Relaxed structures: YHOSe

Films of YHOSe with (010) faces were cut to different thicknesses. Each has the bulk's composition, and bare surfaces. Indices refer to the conventional cell of the ordered crystal (P21/m). The in-plane lattice was held at the bulk's, and all atoms relaxed.

The (010) surface of YHOSe (P21/m), 5.9 Å film, relaxed in HSE06:
12
Lattice="6.459 0.0181 0 -2.363 5.1853 0 0 0 16.9497" pbc="T T F"
H 0.573 1.25 5.83
Se 3.203 1.874 6.265
O 0.162 0.704 6.505
Y 2.525 4.63 6.603
Y 1.312 0.939 8.475
H 4.057 3.542 8.475
Se 0.554 3.788 8.475
O 3.703 4.448 8.475
Y 2.525 4.63 10.346
O 0.162 0.704 10.444
Se 3.203 1.874 10.685
H 0.573 1.25 11.119

The (010) surface of YHOSe (P21/m), 5.9 Å film, relaxed in PBEsol:
12
Lattice="6.3922 0 0 -2.3531 5.147 0 0 0 16.9497" pbc="T T F"
H 0.67 1.226 5.848
Se 3.15 1.863 6.294
O 0.16 0.698 6.495
Y 2.458 4.596 6.61
Y 1.276 0.923 8.475
H 3.958 3.474 8.475
Se 0.501 3.745 8.475
O 3.625 4.407 8.475
Y 2.458 4.596 10.34
O 0.16 0.698 10.454
Se 3.15 1.863 10.656
H 0.67 1.226 11.101

The (010) surface of YHOSe (P21/m), 5.9 Å film, relaxed in r2SCAN:
12
Lattice="6.441 0.0132 0 -2.3604 5.1949 0 0 0 16.9497" pbc="T T F"
H 0.558 1.263 5.823
Se 3.215 1.879 6.271
O 0.169 0.696 6.497
Y 2.504 4.63 6.599
Y 1.31 0.939 8.475
H 4.053 3.553 8.475
Se 0.527 3.777 8.475
O 3.684 4.456 8.475
Y 2.504 4.63 10.351
O 0.169 0.696 10.452
Se 3.215 1.879 10.678
H 0.558 1.263 11.127

The (010) surface of YHOSe (P21/m), 5.9 Å film, relaxed in r2SCAN+D3(BJ):
12
Lattice="6.3994 0.0067 0 -2.3503 5.18 0 0 0 16.9497" pbc="T T F"
H 0.576 1.248 5.817
Se 3.197 1.874 6.274
O 0.173 0.689 6.488
Y 2.471 4.614 6.595
Y 1.295 0.94 8.475
H 4.023 3.548 8.475
Se 0.498 3.756 8.475
O 3.642 4.446 8.475
Y 2.471 4.614 10.354
O 0.173 0.689 10.461
Se 3.197 1.874 10.676
H 0.576 1.248 11.133

The (010) surface of YHOSe (P21/m), 9.9 Å film, relaxed in HSE06:
20
Lattice="6.459 0.0181 0 -2.363 5.1853 0 0 0 20.8993" pbc="T T F"
H 0.626 1.111 5.729
Se 3.269 1.801 6.258
O 0.224 0.585 6.425
Y 2.587 4.53 6.638
Y 1.365 0.891 8.368
Se 0.575 3.699 8.422
H 4.142 3.528 8.506
O 3.781 4.43 8.534
O 0.139 1.014 10.45
Se 3.315 1.761 10.45
H -0.192 1.922 10.45
Y 2.534 4.601 10.45
H 4.142 3.528 12.394
O 3.781 4.43 12.365
Y 1.365 0.891 12.531
Se 0.575 3.699 12.477
Y 2.587 4.53 14.261
O 0.224 0.585 14.474
Se 3.269 1.801 14.642
H 0.626 1.111 15.171

The (010) surface of YHOSe (P21/m), 9.9 Å film, relaxed in PBEsol:
20
Lattice="6.3922 0 0 -2.3531 5.147 0 0 0 20.8993" pbc="T T F"
H 0.73 1.096 5.782
Se 3.227 1.782 6.31
O 0.232 0.581 6.447
Y 2.538 4.488 6.669
Y 1.338 0.875 8.403
Se 0.529 3.655 8.444
H 4.057 3.444 8.531
O 3.717 4.373 8.559
O 0.116 1.027 10.45
Se 3.281 1.762 10.45
H -0.199 1.96 10.45
Y 2.46 4.57 10.45
O 3.717 4.373 12.341
H 4.057 3.444 12.369
Y 1.338 0.875 12.496
Se 0.529 3.655 12.455
Y 2.538 4.488 14.231
O 0.232 0.581 14.452
Se 3.227 1.782 14.589
H 0.73 1.096 15.117

The (010) surface of YHOSe (P21/m), 9.9 Å film, relaxed in r2SCAN:
20
Lattice="6.441 0.0132 0 -2.3604 5.1949 0 0 0 20.8993" pbc="T T F"
H 0.616 1.126 5.72
Se 3.28 1.809 6.26
O 0.233 0.581 6.416
Y 2.566 4.535 6.629
Y 1.364 0.892 8.367
Se 0.551 3.691 8.415
H 4.134 3.535 8.49
O 3.762 4.435 8.529
O 0.141 1.01 10.45
Se 3.322 1.764 10.45
H -0.203 1.917 10.45
Y 2.516 4.597 10.45
H 4.134 3.535 12.409
O 3.762 4.435 12.37
Y 1.364 0.892 12.532
Se 0.551 3.691 12.484
Y 2.566 4.535 14.271
O 0.233 0.581 14.484
Se 3.28 1.809 14.639
H 0.616 1.126 15.179

The (010) surface of YHOSe (P21/m), 9.9 Å film, relaxed in r2SCAN+D3(BJ):
20
Lattice="6.3994 0.0067 0 -2.3503 5.18 0 0 0 20.8993" pbc="T T F"
H 0.626 1.126 5.728
Se 3.267 1.803 6.272
O 0.237 0.579 6.418
Y 2.538 4.519 6.633
Y 1.353 0.89 8.376
Se 0.528 3.671 8.423
H 4.107 3.517 8.487
O 3.729 4.415 8.532
O 0.136 1.007 10.45
Se 3.308 1.758 10.45
H -0.216 1.911 10.45
Y 2.488 4.572 10.45
H 4.107 3.517 12.412
O 3.729 4.415 12.367
Y 1.353 0.89 12.523
Se 0.528 3.671 12.477
Y 2.538 4.519 14.266
O 0.237 0.579 14.481
Se 3.267 1.803 14.627
H 0.626 1.126 15.171

The (010) surface of YHOSe (P21/m), 13.8 Å film, relaxed in HSE06:
28
Lattice="6.459 0.0181 0 -2.363 5.1853 0 0 0 24.849" pbc="T T F"
H 0.637 1.064 5.691
Se 3.289 1.761 6.229
O 0.242 0.542 6.393
Y 2.605 4.488 6.626
Y 1.391 0.851 8.324
Se 0.604 3.661 8.415
H 4.165 3.491 8.487
O 3.804 4.393 8.517
O 0.163 0.975 10.41
Se 3.352 1.727 10.406
H -0.173 1.883 10.408
Y 2.578 4.552 10.465
Y 1.392 0.874 12.424
H 4.18 3.52 12.424
Se 0.603 3.668 12.424
O 3.831 4.424 12.424
O 0.163 0.975 14.439
Se 3.352 1.727 14.443
H -0.173 1.883 14.441
Y 2.578 4.552 14.384
O 3.804 4.393 16.332
H 4.165 3.491 16.362
Se 0.604 3.661 16.434
Y 1.391 0.851 16.525
Y 2.605 4.488 18.223
O 0.242 0.542 18.456
Se 3.289 1.761 18.62
H 0.637 1.064 19.158

The (010) surface of YHOSe (P21/m), 13.8 Å film, relaxed in PBEsol:
28
Lattice="6.3922 0 0 -2.3531 5.147 0 0 0 24.849" pbc="T T F"
H 0.742 1.054 5.769
Se 3.253 1.742 6.305
O 0.256 0.538 6.441
Y 2.561 4.445 6.68
Y 1.371 0.832 8.385
H 4.087 3.403 8.532
Se 0.565 3.616 8.462
O 3.748 4.333 8.565
O 0.143 0.987 10.431
Se 3.321 1.722 10.434
H -0.177 1.92 10.433
Y 2.514 4.517 10.487
Y 1.365 0.859 12.424
H 4.098 3.432 12.424
Se 0.549 3.623 12.424
O 3.769 4.363 12.424
O 0.143 0.987 14.418
Se 3.321 1.722 14.415
H -0.177 1.92 14.416
Y 2.514 4.517 14.362
H 4.087 3.403 16.317
O 3.748 4.333 16.284
Se 0.565 3.616 16.387
Y 1.371 0.832 16.464
Y 2.561 4.445 18.169
O 0.256 0.538 18.408
Se 3.253 1.742 18.544
H 0.742 1.054 19.08

The (010) surface of YHOSe (P21/m), 13.8 Å film, relaxed in r2SCAN:
28
Lattice="6.441 0.0132 0 -2.3604 5.1949 0 0 0 24.849" pbc="T T F"
H 0.634 1.076 5.678
Se 3.301 1.771 6.228
O 0.253 0.538 6.379
Y 2.585 4.494 6.612
Y 1.39 0.853 8.319
Se 0.579 3.655 8.402
H 4.157 3.5 8.467
O 3.785 4.4 8.508
O 0.165 0.973 10.406
Se 3.358 1.732 10.403
H -0.183 1.879 10.406
Y 2.559 4.551 10.461
Y 1.39 0.873 12.424
H 4.169 3.523 12.424
Se 0.579 3.663 12.424
O 3.811 4.427 12.424
O 0.165 0.973 14.443
Se 3.358 1.732 14.446
H -0.183 1.879 14.443
Y 2.559 4.551 14.388
O 3.785 4.4 16.341
H 4.157 3.5 16.382
Se 0.579 3.655 16.447
Y 1.39 0.853 16.53
Y 2.585 4.494 18.237
O 0.253 0.538 18.47
Se 3.301 1.771 18.621
H 0.634 1.076 19.171

The (010) surface of YHOSe (P21/m), 13.8 Å film, relaxed in r2SCAN+D3(BJ):
28
Lattice="6.3994 0.0067 0 -2.3503 5.18 0 0 0 24.849" pbc="T T F"
H 0.632 1.091 5.7
Se 3.289 1.766 6.249
O 0.255 0.541 6.393
Y 2.557 4.48 6.625
Y 1.382 0.851 8.339
Se 0.558 3.636 8.419
H 4.132 3.481 8.472
O 3.755 4.378 8.519
O 0.161 0.97 10.414
Se 3.346 1.724 10.414
H -0.195 1.873 10.416
Y 2.534 4.525 10.468
Y 1.383 0.867 12.424
H 4.146 3.497 12.424
Se 0.558 3.64 12.424
O 3.782 4.399 12.424
O 0.161 0.97 14.435
Se 3.346 1.724 14.435
H -0.195 1.873 14.433
Y 2.534 4.525 14.381
O 3.755 4.378 16.33
H 4.132 3.481 16.377
Se 0.558 3.636 16.43
Y 1.382 0.851 16.51
Y 2.557 4.48 18.224
O 0.255 0.541 18.456
Se 3.289 1.766 18.6
H 0.632 1.091 19.149

The (010) surface of YHOSe (P21/m), 17.8 Å film, relaxed in HSE06:
36
Lattice="6.459 0.0181 0 -2.363 5.1853 0 0 0 28.7986" pbc="T T F"
H 0.638 1.04 5.662
Se 3.294 1.739 6.203
O 0.247 0.518 6.366
Y 2.609 4.465 6.606
Y 1.399 0.828 8.294
Se 0.611 3.638 8.398
H 4.172 3.471 8.466
O 3.811 4.373 8.494
O 0.176 0.955 10.386
Se 3.366 1.704 10.37
H -0.16 1.863 10.38
Y 2.592 4.529 10.451
Y 1.412 0.848 12.381
H 4.195 3.496 12.406
Se 0.631 3.649 12.414
O 3.85 4.402 12.406
O 0.18 0.952 14.399
Se 3.381 1.71 14.399
H -0.158 1.86 14.399
Y 2.612 4.519 14.399
Y 1.412 0.848 16.417
H 4.195 3.496 16.393
Se 0.631 3.649 16.384
O 3.85 4.402 16.393
Y 2.592 4.529 18.348
O 0.176 0.955 18.413
Se 3.366 1.704 18.428
H -0.16 1.863 18.419
H 4.172 3.471 20.333
O 3.811 4.373 20.305
Se 0.611 3.638 20.401
Y 1.399 0.828 20.505
Y 2.609 4.465 22.193
O 0.247 0.518 22.432
Se 3.294 1.739 22.596
H 0.638 1.04 23.136

The (010) surface of YHOSe (P21/m), 17.8 Å film, relaxed in PBEsol:
36
Lattice="6.3922 0 0 -2.3531 5.147 0 0 0 28.7986" pbc="T T F"
H 0.743 1.033 5.766
Se 3.258 1.721 6.303
O 0.26 0.516 6.44
Y 2.566 4.423 6.684
Y 1.381 0.81 8.38
H 4.096 3.383 8.534
Se 0.575 3.594 8.471
O 3.758 4.313 8.566
O 0.159 0.965 10.433
Se 3.339 1.698 10.422
H -0.16 1.898 10.431
Y 2.532 4.493 10.497
Y 1.392 0.831 12.407
H 4.12 3.405 12.426
Se 0.584 3.602 12.439
O 3.794 4.337 12.43
O 0.163 0.962 14.399
Se 3.353 1.699 14.399
H -0.159 1.895 14.399
Y 2.557 4.479 14.399
Y 1.392 0.831 16.392
H 4.12 3.405 16.372
Se 0.584 3.602 16.359
O 3.794 4.337 16.369
Y 2.532 4.493 18.301
O 0.159 0.965 18.366
Se 3.339 1.698 18.377
H -0.16 1.898 18.368
O 3.758 4.313 20.233
H 4.096 3.383 20.265
Se 0.575 3.594 20.328
Y 1.381 0.81 20.419
Y 2.566 4.423 22.114
O 0.26 0.516 22.359
Se 3.258 1.721 22.496
H 0.743 1.033 23.032

The (010) surface of YHOSe (P21/m), 17.8 Å film, relaxed in r2SCAN:
36
Lattice="6.441 0.0132 0 -2.3604 5.1949 0 0 0 28.7986" pbc="T T F"
H 0.641 1.049 5.644
Se 3.307 1.749 6.198
O 0.26 0.514 6.347
Y 2.591 4.472 6.586
Y 1.399 0.832 8.286
H 4.165 3.48 8.44
Se 0.587 3.633 8.379
O 3.793 4.38 8.481
O 0.177 0.953 10.377
Se 3.372 1.71 10.365
H -0.171 1.859 10.373
Y 2.573 4.528 10.441
Y 1.41 0.849 12.378
H 4.183 3.5 12.401
Se 0.606 3.644 12.409
O 3.829 4.405 12.401
O 0.181 0.95 14.399
Se 3.386 1.717 14.399
H -0.168 1.857 14.399
Y 2.593 4.52 14.399
Y 1.41 0.849 16.421
H 4.183 3.5 16.398
Se 0.606 3.644 16.39
O 3.829 4.405 16.397
O 0.177 0.953 18.421
Se 3.372 1.71 18.434
H -0.171 1.859 18.425
Y 2.573 4.528 18.358
O 3.793 4.38 20.318
H 4.165 3.48 20.358
Se 0.587 3.633 20.42
Y 1.399 0.832 20.513
Y 2.591 4.472 22.213
O 0.26 0.514 22.451
Se 3.307 1.749 22.601
H 0.641 1.049 23.154

The (010) surface of YHOSe (P21/m), 17.8 Å film, relaxed in r2SCAN+D3(BJ):
36
Lattice="6.3994 0.0067 0 -2.3503 5.18 0 0 0 28.7986" pbc="T T F"
H 0.638 1.064 5.676
Se 3.294 1.746 6.23
O 0.261 0.518 6.372
Y 2.561 4.459 6.611
Y 1.389 0.831 8.315
Se 0.565 3.615 8.408
H 4.139 3.463 8.456
O 3.762 4.361 8.503
O 0.173 0.951 10.397
Se 3.361 1.703 10.384
H -0.181 1.855 10.395
Y 2.548 4.504 10.459
Y 1.404 0.844 12.388
H 4.162 3.474 12.41
Se 0.586 3.622 12.42
O 3.803 4.378 12.411
O 0.178 0.948 14.399
Se 3.376 1.708 14.399
H -0.176 1.853 14.399
Y 2.569 4.495 14.399
Y 1.404 0.844 16.411
H 4.162 3.474 16.388
Se 0.586 3.622 16.378
O 3.803 4.378 16.388
Y 2.548 4.504 18.339
O 0.173 0.951 18.402
Se 3.361 1.703 18.414
H -0.181 1.855 18.403
H 4.139 3.463 20.342
O 3.762 4.361 20.296
Se 0.565 3.615 20.391
Y 1.389 0.831 20.483
Y 2.561 4.459 22.188
O 0.261 0.518 22.426
Se 3.294 1.746 22.569
H 0.638 1.064 23.123
